Relaxed structures from a DFT study of Si on C's site near the interface of SiO2 on 4H-SiC(1-100)

They can include metastable forms and reference structures, such as a clean host or a free molecule. Learned potentials proposed many of the starting structures, and made any amorphous part.

A periodic cell (C79H4O69Si113, charge +4), relaxed in r2SCAN:
265
Lattice="12.3112 0 0 0 10.0772 0 -0.1149 0.7693 25.09" pbc="T T T"
Si 7.612 5.117 0.136
C 7.837 7.029 0.104
C 4.62 7.19 0.144
Si 4.518 5.273 0.152
C 1.469 7.178 0.223
H 3.024 10.035 0.16
Si 10.725 5.09 0.309
Si 1.471 5.285 0.284
C 10.712 6.991 0.305
C 6.069 4.581 1.038
Si 12.282 2.648 1.14
Si 6.081 2.691 1.126
Si 3.015 2.787 1.101
C 9.139 4.532 1.12
Si 3.04 7.772 1.131
Si 6.125 7.802 1.097
C 6.166 9.662 1.15
Si 9.166 2.684 1.221
C 12.288 4.541 1.156
C 3.025 4.681 1.173
Si 9.195 7.82 1.239
Si 12.283 7.788 1.193
C 3.032 9.636 1.184
C 12.217 9.647 1.178
C 9.184 9.669 1.169
Si 1.486 0.205 2.034
Si 4.572 0.215 2.019
C 1.515 2.096 2.021
C 4.538 2.108 1.998
Si 7.646 0.206 2.096
Si 10.717 0.203 2.097
C 7.617 2.09 2.068
C 10.732 2.089 2.067
Si 6.094 5.219 2.861
Si 9.161 5.211 2.9
Si 12.262 5.205 2.93
Si 3.026 5.256 2.931
C 3.036 7.146 2.911
C 6.139 7.122 2.855
C 9.187 7.113 2.932
C 12.258 7.106 2.93
Si 1.494 2.715 3.807
Si 4.55 2.718 3.791
Si 7.632 2.713 3.828
Si 10.724 2.712 3.831
C 1.49 4.605 3.828
C 4.568 4.609 3.793
C 7.627 4.603 3.79
C 10.708 4.6 3.804
Si 10.732 7.749 3.844
Si 1.495 7.759 3.82
Si 4.575 7.766 3.788
Si 7.639 7.753 3.828
C 1.481 9.643 3.813
C 4.578 9.65 3.799
C 7.652 9.633 3.848
C 10.718 9.631 3.851
Si 3.025 0.197 4.697
Si 6.1 0.2 4.712
Si 9.185 0.194 4.739
Si 12.262 0.196 4.723
C 3.021 2.09 4.701
C 6.088 2.09 4.692
C 9.182 2.088 4.716
C 12.265 2.091 4.712
Si 1.48 5.234 5.601
Si 4.565 5.235 5.569
Si 7.635 5.233 5.573
Si 10.71 5.232 5.585
C 1.485 7.129 5.601
C 4.575 7.133 5.568
C 7.645 7.126 5.592
C 10.719 7.123 5.606
Si 3.013 2.716 6.473
Si 6.094 2.715 6.459
Si 9.181 2.715 6.487
Si 12.254 2.716 6.487
C 3.026 4.606 6.483
C 6.096 4.602 6.451
C 9.176 4.603 6.469
C 12.243 4.604 6.488
Si 3.033 7.753 6.473
Si 6.104 7.758 6.474
Si 9.183 7.754 6.493
Si 12.254 7.752 6.495
C 3.02 9.64 6.48
C 6.103 9.643 6.485
C 9.189 9.64 6.51
C 12.257 9.639 6.501
C 4.552 2.088 7.342
C 7.634 2.088 7.349
C 1.471 2.089 7.386
C 10.726 2.094 7.4
Si 1.481 10.275 7.375
Si 4.558 10.272 7.358
Si 7.643 10.273 7.375
Si 10.726 10.274 7.399
Si 6.101 5.236 8.212
Si 9.169 5.237 8.241
C 6.113 7.129 8.248
Si 3.032 5.233 8.261
Si 12.228 5.234 8.262
C 3.036 7.128 8.267
C 9.183 7.13 8.273
C 12.244 7.127 8.285
Si 4.562 2.717 9.092
Si 7.625 2.717 9.108
C 1.459 4.591 9.133
C 4.59 4.607 9.144
C 7.625 4.604 9.09
Si 1.487 7.755 9.128
Si 4.592 7.753 9.141
C 4.558 9.633 9.137
Si 1.458 2.707 9.158
Si 10.7 2.721 9.177
C 10.687 4.611 9.187
Si 7.645 7.758 9.153
Si 10.703 7.759 9.178
C 1.474 9.643 9.17
C 7.648 9.641 9.153
C 10.732 9.644 9.191
C 3.013 2.063 9.992
C 6.076 2.077 9.962
C 9.153 2.083 10.014
Si 3.026 10.247 10.018
Si 6.099 10.272 10.004
Si 9.182 10.276 10.055
Si 12.26 10.27 10.088
C 12.253 2.094 10.153
Si 7.614 5.243 10.836
Si 1.464 5.243 10.867
Si 4.678 5.251 10.928
C 1.492 7.132 10.908
C 4.65 7.138 10.948
C 7.652 7.136 10.938
Si 10.636 5.268 10.964
C 10.677 7.156 11.009
Si 6.053 2.687 11.703
Si 3.11 2.79 11.675
C 3.076 4.662 11.661
Si 9.111 2.684 11.773
C 9.076 4.563 11.777
Si 3.082 7.644 11.773
Si -0.054 7.7 11.804
C 3.064 9.572 11.824
C 6.108 9.678 11.776
C 9.185 9.685 11.847
Si 12.029 2.776 11.913
C 6.183 4.558 11.852
C 12.18 4.657 11.853
Si 6.165 7.812 11.852
Si 9.129 7.816 11.89
C 12.249 9.618 11.922
C 4.544 2.09 12.647
C 7.552 2.112 12.632
C 10.57 2.056 12.742
Si 1.538 9.782 12.745
Si 4.598 10.277 12.699
Si 7.615 10.329 12.689
Si 10.682 10.262 12.848
O 8.672 4.958 13.148
O 3.091 6.882 13.271
O 0.085 7.019 13.314
Si 1.501 2.859 13.377
Si 3.051 5.27 13.374
Si 7.126 4.46 13.538
Si -0.002 5.418 13.549
O 6.364 7.495 13.476
O 8.954 7.564 13.519
H 10.518 2.469 13.759
O 7.293 2.841 13.871
O 1.517 4.663 13.904
H 4.593 9.821 14.105
O 7.588 9.725 14.2
Si 4.048 2.718 14.301
O 4.008 4.382 14.304
O 1.719 9.542 14.28
Si 7.639 8.095 14.363
O 10.856 9.77 14.391
O 2.446 2.249 14.542
O 11.433 5.095 14.831
O 6.507 5.059 14.861
O 4.793 2.205 15.594
O 2.84 7.643 15.829
Si 1.793 8.887 15.798
O 7.651 7.812 15.943
Si 11.209 9.374 15.947
O 0.25 8.452 16.039
O 11.136 3.103 16.445
Si 11.48 4.683 16.422
Si 6.248 5.159 16.464
O 5.208 6.404 16.584
O 9.957 8.668 16.633
O 11.589 0.61 16.774
O 2.357 10.067 16.75
Si 4.065 7.474 16.927
O 0.675 4.887 17.011
O 7.742 5.223 16.999
Si 4.458 2.844 17.066
O 3.122 3.762 17.082
O 4.675 8.987 17.142
O 5.662 3.883 17.286
O 10.378 5.493 17.252
Si 8.502 8.333 17.265
Si 11.786 2.02 17.47
O 1.032 2.387 17.7
Si 1.686 3.868 17.809
Si 3.652 10.121 17.763
O 4.286 1.52 17.977
Si 8.939 5.52 18.009
O 7.76 9.611 17.972
O 3.292 7.064 18.292
O 8.682 7.11 18.351
O 11.091 2.135 18.909
O 8.904 4.35 19.139
O 3.186 9.578 19.213
O 1.884 4.315 19.343
Si 8.034 10.195 19.494
Si 3.346 8.008 19.613
O 9.614 9.785 19.587
O 7.907 1.77 19.761
O 4.827 7.797 20.204
Si 8.585 3.218 20.29
O 11.715 8.14 20.312
Si 11.32 2.154 20.515
O 2.105 7.616 20.539
O 7.057 9.309 20.498
Si 10.711 9.373 20.69
Si 1.247 4.325 20.831
O 0.243 3.07 20.99
O 0.415 5.716 21.023
O 11.568 10.707 21.028
O 9.934 2.773 21.075
Si 0.612 7.323 21.064
Si 6.142 8.073 21.081
O 6.957 6.67 21.234
O 7.787 4.136 21.41
O 2.467 4.141 21.917
O 9.718 8.96 21.909
Si 7.793 5.595 22.115
O 9.249 6.375 22.328
O 0.554 7.881 22.586
O 5.563 8.342 22.573
Si 9.382 7.848 22.966
O 2.936 8.918 23.101
Si 2.747 4.501 23.459
Si 1.396 8.782 23.611
Si 4.478 8.928 23.59
O 4.092 5.421 23.741
O 7.309 5.432 23.674
O 0.766 10.297 23.678
O 4.932 10.501 23.738
O 7.63 0.88 23.848
O 10.482 0.86 23.876
O 1.457 5.417 23.882
O 8.048 8.242 23.909
H 10.674 5.455 23.987
O 10.569 8.148 24.074
Si 11.976 1.043 24.534
Si 6.152 1.123 24.528
Si 9.056 1.213 24.568
O 2.854 3.263 24.553
O 5.953 2.729 24.74
O -0.11 2.659 24.753
O 9.06 2.828 24.805

A periodic cell (C79H4O69Si113, charge +2), relaxed in r2SCAN:
265
Lattice="12.3112 0 0 0 10.0772 0 -0.1149 0.7693 25.09" pbc="T T T"
Si 7.62 5.185 0.173
Si 4.527 5.299 0.173
C 7.756 7.09 0.195
C 1.487 7.196 0.238
C 4.595 7.211 0.168
H 3.027 10.046 0.173
Si 10.745 5.161 0.336
Si 1.479 5.306 0.299
C 10.738 7.053 0.366
C 6.074 4.597 1.048
Si 6.158 7.794 1.046
Si 6.092 2.712 1.128
Si 12.292 2.668 1.145
Si 3.025 2.8 1.119
C 9.149 4.56 1.119
Si 3.048 7.781 1.13
Si 9.181 2.716 1.215
C 12.297 4.553 1.162
C 3.031 4.693 1.18
Si 9.209 7.778 1.187
Si 12.277 7.777 1.174
C 3.036 9.649 1.198
C 6.162 9.676 1.155
C 9.187 9.673 1.173
C 12.23 9.655 1.188
Si 1.491 0.214 2.033
Si 4.588 0.224 2.013
C 1.522 2.106 2.027
C 4.548 2.121 2.002
Si 7.66 0.21 2.079
Si 10.719 0.205 2.084
C 7.628 2.106 2.062
C 10.74 2.099 2.064
Si 6.107 5.239 2.862
Si 9.176 5.232 2.9
Si 12.278 5.22 2.931
Si 3.038 5.271 2.937
C 6.144 7.138 2.851
C 9.203 7.129 2.943
C 12.28 7.121 2.938
C 3.045 7.158 2.921
Si 1.504 2.727 3.805
Si 4.564 2.731 3.786
Si 7.645 2.727 3.815
Si 10.737 2.724 3.819
C 1.502 4.616 3.836
C 4.58 4.621 3.798
C 7.64 4.615 3.793
C 10.723 4.611 3.807
Si 1.504 7.768 3.815
Si 4.597 7.774 3.772
Si 7.659 7.758 3.798
Si 10.743 7.753 3.824
C 7.662 9.645 3.845
C 1.491 9.655 3.822
C 4.588 9.662 3.804
C 10.731 9.641 3.851
Si 3.038 0.205 4.687
Si 6.116 0.209 4.697
Si 9.198 0.203 4.722
Si 12.271 0.205 4.716
C 3.035 2.101 4.693
C 6.104 2.102 4.689
C 9.195 2.099 4.706
C 12.272 2.102 4.714
Si 1.493 5.249 5.6
Si 7.653 5.249 5.564
Si 10.731 5.247 5.578
Si 4.581 5.251 5.564
C 1.499 7.142 5.608
C 4.589 7.147 5.571
C 7.661 7.141 5.586
C 10.741 7.137 5.607
Si 3.027 2.729 6.45
Si 6.112 2.727 6.446
Si 9.2 2.729 6.464
Si 12.263 2.729 6.478
C 3.042 4.618 6.482
C 6.114 4.614 6.453
C 9.198 4.617 6.47
C 12.257 4.618 6.498
Si 3.046 7.765 6.467
Si 6.126 7.77 6.457
Si 9.202 7.766 6.475
Si 12.271 7.764 6.497
C 3.033 9.652 6.481
C 6.119 9.657 6.485
C 9.207 9.652 6.505
C 12.269 9.652 6.508
C 4.564 2.1 7.324
C 7.662 2.1 7.337
Si 4.571 10.283 7.346
C 1.488 2.1 7.36
C 10.727 2.109 7.401
Si 1.496 10.282 7.373
Si 7.666 10.284 7.358
Si 10.739 10.285 7.399
Si 3.042 5.251 8.25
Si 6.118 5.252 8.202
Si 9.205 5.256 8.235
C 6.136 7.144 8.24
Si 12.25 5.251 8.27
C 3.049 7.143 8.268
C 9.207 7.145 8.264
C 12.265 7.143 8.302
Si 1.476 2.723 9.108
Si 4.561 2.729 9.058
Si 7.667 2.732 9.08
C 1.484 4.612 9.141
C 4.601 4.617 9.138
C 7.655 4.618 9.08
Si 4.608 7.768 9.119
Si 7.672 7.772 9.132
C 4.571 9.651 9.133
C 7.676 9.655 9.148
Si 10.715 2.736 9.171
C 10.709 4.628 9.216
Si 1.508 7.766 9.159
Si 10.72 7.774 9.182
C 1.491 9.652 9.176
C 10.746 9.661 9.204
C 6.109 2.084 9.885
C 3.016 2.08 9.974
Si 3.032 10.251 10.038
Si 6.121 10.273 9.973
C -0.041 2.107 10.075
C 9.161 2.097 10.066
Si -0.024 10.268 10.114
Si 9.203 10.289 10.064
Si 7.663 5.272 10.803
Si 1.493 5.269 10.889
Si 4.649 5.275 10.905
C 4.66 7.151 10.906
C 7.683 7.159 10.931
Si 10.701 5.296 11.012
C 1.522 7.145 10.958
C 10.691 7.178 11.008
Si 6.071 2.722 11.561
Si 3.052 2.806 11.635
C 3.069 4.631 11.707
Si 9.19 2.714 11.838
Si 12.224 2.837 11.77
C 6.203 4.599 11.797
C 9.109 4.567 11.785
Si -0.044 7.732 11.842
Si 3.125 7.696 11.799
Si 6.168 7.813 11.809
C 3.061 9.589 11.833
C 6.131 9.686 11.755
C -0.046 4.668 11.884
Si 9.158 7.841 11.895
C -0.018 9.612 11.936
C 9.205 9.736 11.886
O 1.524 2.46 12.443
C 4.531 2.099 12.485
Si 4.591 10.276 12.632
C 7.471 2.134 12.66
C 10.788 2.102 12.737
Si 7.604 10.318 12.705
Si 10.776 10.282 12.836
Si 1.575 9.888 12.955
O 8.675 4.839 13.186
O 3.387 6.89 13.238
O 12.209 6.998 13.318
Si 3.107 5.305 13.415
O 6.358 7.483 13.44
Si 7.077 4.613 13.471
O 8.933 7.549 13.524
Si 0.142 5.419 13.611
H 10.734 2.534 13.748
O 6.754 2.926 13.928
Si 4.845 2.903 14.04
O 1.668 5.097 14.126
O 1.738 8.737 14.082
H 4.637 9.912 14.064
Si 1.379 1.819 14.194
O 4.298 4.439 14.172
O 7.56 9.709 14.216
Si 7.61 8.069 14.363
O 10.896 9.849 14.419
O 11.473 4.942 14.794
O 6.757 5.24 14.887
O 4.085 2.099 15.205
Si 1.678 8.522 15.672
O 2.636 7.26 16.006
O 7.567 7.782 15.95
O 0.114 8.31 16.037
Si 11.163 9.337 15.958
Si 11.366 4.571 16.374
Si 6.176 5.045 16.395
O 2.27 9.868 16.413
O 11.057 2.98 16.465
O 5.54 3.558 16.628
O 5.064 6.183 16.559
O 9.852 8.681 16.575
Si 4.157 2.726 16.742
O 11.588 10.577 16.882
O 10.129 5.363 17.031
Si 3.951 7.249 16.972
O 4.545 8.785 16.979
O 3.005 3.794 17.061
O 0.479 4.83 17.139
O 7.435 5.055 17.343
Si 8.439 8.31 17.267
Si 11.753 1.948 17.512
Si 3.508 9.956 17.494
O 4.128 1.376 17.616
O 1.014 2.322 17.682
Si 1.576 3.841 17.842
Si 8.84 5.445 18.021
O 7.73 9.581 18.02
O 8.655 7.055 18.301
O 3.382 6.901 18.436
O 11.111 2.142 18.963
O 3.024 9.497 18.96
O 9.003 4.329 19.185
O 1.855 4.248 19.367
Si 8.052 10.196 19.539
Si 3.335 8.027 19.609
O 9.632 9.784 19.59
O 7.928 1.783 19.788
O 4.823 8.027 20.2
O 11.704 8.137 20.34
Si 8.605 3.232 20.354
O 2.099 7.672 20.544
Si 11.325 2.145 20.577
O 7.087 9.34 20.561
Si 10.698 9.365 20.738
Si 1.249 4.322 20.875
O 0.444 5.73 21.014
O 9.938 2.753 21.14
O 0.237 3.075 21.054
Si 0.617 7.341 21.09
Si 6.137 8.118 21.131
O 11.582 10.695 21.051
O 6.897 6.679 21.222
O 7.804 4.191 21.424
O 2.482 4.153 21.936
O 9.686 8.996 21.931
Si 7.792 5.664 22.148
O 9.225 6.456 22.324
O 0.592 7.884 22.598
O 5.526 8.329 22.604
Si 9.374 7.914 23.059
O 2.93 8.96 23.108
Si 2.76 4.52 23.489
Si 1.398 8.797 23.644
Si 4.463 8.942 23.631
O 7.308 5.484 23.699
O 0.763 10.312 23.679
O 4.945 10.513 23.738
O 4.103 5.437 23.754
O 7.635 0.917 23.851
O 10.487 0.885 23.882
O 1.466 5.429 23.892
O 8.002 8.267 23.897
H 10.683 5.512 24.016
O 10.649 8.145 24.04
Si 6.159 1.137 24.545
Si 11.978 1.05 24.554
Si 9.061 1.223 24.589
O 2.864 3.273 24.566
O 5.95 2.747 24.741
O -0.095 2.67 24.758
O 9.072 2.845 24.806

A periodic cell (C79H4O69Si113, charge +1, net moment 1 μB), relaxed in r2SCAN:
265
Lattice="12.3112 0 0 0 10.0772 0 -0.1149 0.7693 25.09" pbc="T T T"
Si 7.614 5.178 0.179
Si 4.52 5.29 0.172
C 7.752 7.083 0.197
C 1.48 7.187 0.235
C 4.591 7.203 0.161
H 3.02 10.038 0.17
Si 10.739 5.152 0.342
Si 1.471 5.297 0.302
C 10.733 7.044 0.368
C 6.066 4.589 1.05
Si 6.152 7.785 1.047
Si 6.085 2.705 1.134
Si 12.285 2.658 1.149
Si 3.017 2.792 1.118
C 9.143 4.551 1.124
Si 3.042 7.772 1.126
Si 9.175 2.707 1.22
C 12.291 4.544 1.166
C 3.024 4.685 1.18
Si 9.203 7.77 1.19
Si 12.272 7.768 1.177
C 3.029 9.64 1.195
C 12.224 9.646 1.187
C 6.155 9.668 1.156
C 9.181 9.664 1.174
Si 1.485 0.205 2.035
Si 4.579 0.215 2.015
C 1.516 2.097 2.028
C 4.539 2.113 2.003
Si 7.654 0.201 2.082
Si 10.713 0.196 2.087
C 7.623 2.097 2.065
C 10.734 2.091 2.068
Si 6.097 5.23 2.867
Si 9.168 5.224 2.906
Si 12.271 5.211 2.937
Si 3.03 5.262 2.939
C 3.038 7.15 2.917
C 6.135 7.129 2.85
C 9.196 7.12 2.944
C 12.274 7.112 2.939
Si 1.498 2.718 3.81
Si 4.553 2.722 3.792
Si 7.638 2.718 3.821
Si 10.732 2.715 3.827
C 1.496 4.607 3.838
C 4.569 4.612 3.8
C 7.63 4.605 3.794
C 10.716 4.602 3.81
Si 7.651 7.748 3.801
Si 10.736 7.744 3.827
Si 1.498 7.759 3.817
Si 4.587 7.764 3.774
C 1.485 9.647 3.819
C 7.656 9.636 3.843
C 10.725 9.633 3.85
C 4.579 9.652 3.801
Si 3.03 0.196 4.693
Si 6.109 0.198 4.696
Si 9.192 0.194 4.725
Si 12.267 0.197 4.718
C 3.024 2.093 4.704
C 6.094 2.091 4.684
C 9.19 2.091 4.713
C 12.269 2.095 4.716
Si 1.486 5.24 5.607
Si 4.567 5.24 5.572
Si 7.641 5.239 5.57
Si 10.721 5.238 5.585
C 1.493 7.133 5.606
C 4.577 7.136 5.569
C 7.651 7.131 5.583
C 10.732 7.129 5.606
Si 6.101 2.716 6.443
Si 3.015 2.718 6.472
Si 9.195 2.72 6.48
Si 12.262 2.722 6.488
C 3.03 4.608 6.494
C 6.098 4.602 6.454
C 9.185 4.608 6.47
C 12.25 4.611 6.497
Si 3.037 7.755 6.474
Si 6.115 7.757 6.458
Si 9.191 7.758 6.478
Si 12.264 7.757 6.497
C 3.024 9.643 6.481
C 6.113 9.644 6.474
C 9.201 9.646 6.502
C 12.265 9.645 6.501
C 4.56 2.086 7.325
C 7.643 2.089 7.328
Si 4.569 10.267 7.343
C 1.474 2.095 7.393
C 10.739 2.105 7.408
Si 1.487 10.277 7.381
Si 7.655 10.273 7.356
Si 10.739 10.283 7.396
Si 6.1 5.237 8.213
Si 9.184 5.245 8.24
C 6.124 7.127 8.233
Si 3.026 5.236 8.273
Si 12.236 5.243 8.273
C 3.037 7.13 8.271
C 9.193 7.138 8.26
C 12.255 7.136 8.292
Si 4.575 2.714 9.065
Si 7.642 2.718 9.077
C 7.63 4.606 9.08
Si 4.604 7.741 9.126
Si 7.656 7.758 9.136
C 4.577 9.626 9.116
C 7.665 9.64 9.134
Si 1.456 2.719 9.169
Si 10.725 2.735 9.194
C 1.463 4.603 9.156
C 4.583 4.598 9.157
C 10.695 4.625 9.199
Si 1.491 7.758 9.159
Si 10.71 7.775 9.174
C 1.481 9.65 9.173
C 10.75 9.664 9.187
C 6.095 2.069 9.922
C 3.029 2.055 9.961
C 9.156 2.087 9.989
Si 3.047 10.228 10.013
Si 6.115 10.261 9.976
Si 9.197 10.28 10.039
Si -0.033 10.295 10.12
C -0.035 2.13 10.206
Si 7.617 5.252 10.821
Si 1.434 5.246 10.913
C 1.499 7.135 10.95
C 4.66 7.106 10.912
C 7.66 7.138 10.923
Si 4.645 5.229 10.953
Si 10.656 5.306 10.982
C 10.677 7.184 10.982
Si 6.082 2.688 11.645
Si 3.157 2.763 11.621
Si 9.1 2.692 11.737
C 3.01 4.609 11.746
C 6.134 9.662 11.747
C 6.185 4.55 11.84
C 9.077 4.573 11.755
Si 3.119 7.673 11.764
Si 6.165 7.791 11.825
Si 12.244 7.762 11.822
C 3.103 9.541 11.775
C 9.201 9.691 11.834
C 12.178 4.721 11.895
Si 9.145 7.825 11.87
C -0.026 9.643 11.916
Si 12.014 2.879 12.002
C 4.591 2.081 12.585
C 7.547 2.103 12.607
Si 4.612 10.254 12.643
C 10.526 2.076 12.699
Si 7.633 10.32 12.662
Si 1.615 9.952 12.782
Si 10.723 10.29 12.811
O 8.669 4.95 13.135
O 3.314 6.927 13.232
O 12.182 7.103 13.322
O 0.529 2.746 13.467
Si 7.134 4.442 13.513
Si 2.993 5.353 13.454
O 6.368 7.486 13.457
O 8.952 7.569 13.505
Si 1.943 2.009 13.575
Si 0.039 5.509 13.619
H 10.441 2.477 13.717
O 7.298 2.823 13.852
O 1.549 5.226 14.149
O 1.747 9.076 14.13
H 4.606 9.837 14.062
Si 4.014 2.803 14.181
O 7.584 9.725 14.181
O 4.028 4.439 14.32
Si 7.635 8.094 14.341
O 10.865 9.822 14.38
O 11.385 5.115 14.846
O 6.562 5.039 14.86
O 4.611 2.15 15.5
Si 1.761 8.715 15.697
O 2.764 7.454 15.919
O 7.624 7.819 15.931
Si 11.19 9.38 15.923
O 0.202 8.428 16.053
Si 11.438 4.682 16.408
Si 6.233 5.083 16.444
O 11.078 3.103 16.476
O 2.36 9.997 16.53
O 5.187 6.31 16.581
O 9.921 8.684 16.601
O 11.551 0.598 16.797
Si 4.034 7.355 16.948
Si 4.375 2.782 16.984
O 3.073 3.741 17.069
O 0.611 4.874 17.071
O 7.681 5.177 17.08
O 4.629 8.885 17.088
O 5.631 3.761 17.183
O 10.332 5.494 17.245
Si 8.478 8.345 17.252
Si 11.749 2.015 17.474
Si 3.585 10.04 17.623
O 1.011 2.359 17.663
Si 1.642 3.849 17.814
O 4.218 1.439 17.872
Si 8.915 5.523 18.027
O 7.757 9.624 17.99
O 8.654 7.12 18.335
O 3.358 6.948 18.36
O 11.102 2.144 18.935
O 3.054 9.514 19.058
O 8.917 4.369 19.175
O 1.876 4.258 19.355
Si 8.044 10.208 19.518
Si 3.335 8.001 19.597
O 9.621 9.794 19.601
O 7.917 1.791 19.788
O 4.824 7.931 20.194
Si 8.587 3.248 20.336
O 11.706 8.144 20.34
Si 11.318 2.153 20.544
O 2.103 7.614 20.53
O 7.065 9.335 20.525
Si 10.693 9.369 20.736
Si 1.249 4.319 20.85
O 0.242 3.066 21.023
O 0.423 5.715 21.006
O 11.565 10.707 21.046
O 9.939 2.785 21.103
Si 0.613 7.326 21.077
Si 6.135 8.105 21.112
O 6.917 6.681 21.235
O 7.799 4.181 21.444
O 2.471 4.152 21.932
O 9.687 8.983 21.932
Si 7.796 5.656 22.157
O 9.234 6.44 22.341
O 0.596 7.871 22.587
O 5.522 8.344 22.584
Si 9.376 7.905 23.062
O 2.925 8.955 23.106
Si 2.748 4.514 23.484
Si 1.392 8.785 23.639
Si 4.46 8.937 23.623
O 7.303 5.479 23.707
O 0.753 10.299 23.676
O 4.936 10.51 23.741
O 4.093 5.43 23.753
O 7.627 0.91 23.854
O 10.479 0.878 23.883
O 1.454 5.421 23.894
O 8.002 8.258 23.899
H 10.679 5.501 24.023
O 10.65 8.138 24.043
Si 6.151 1.13 24.549
Si 11.971 1.04 24.554
Si 9.054 1.215 24.592
O 2.855 3.267 24.563
O 5.943 2.74 24.745
O -0.102 2.66 24.761
O 9.067 2.837 24.809
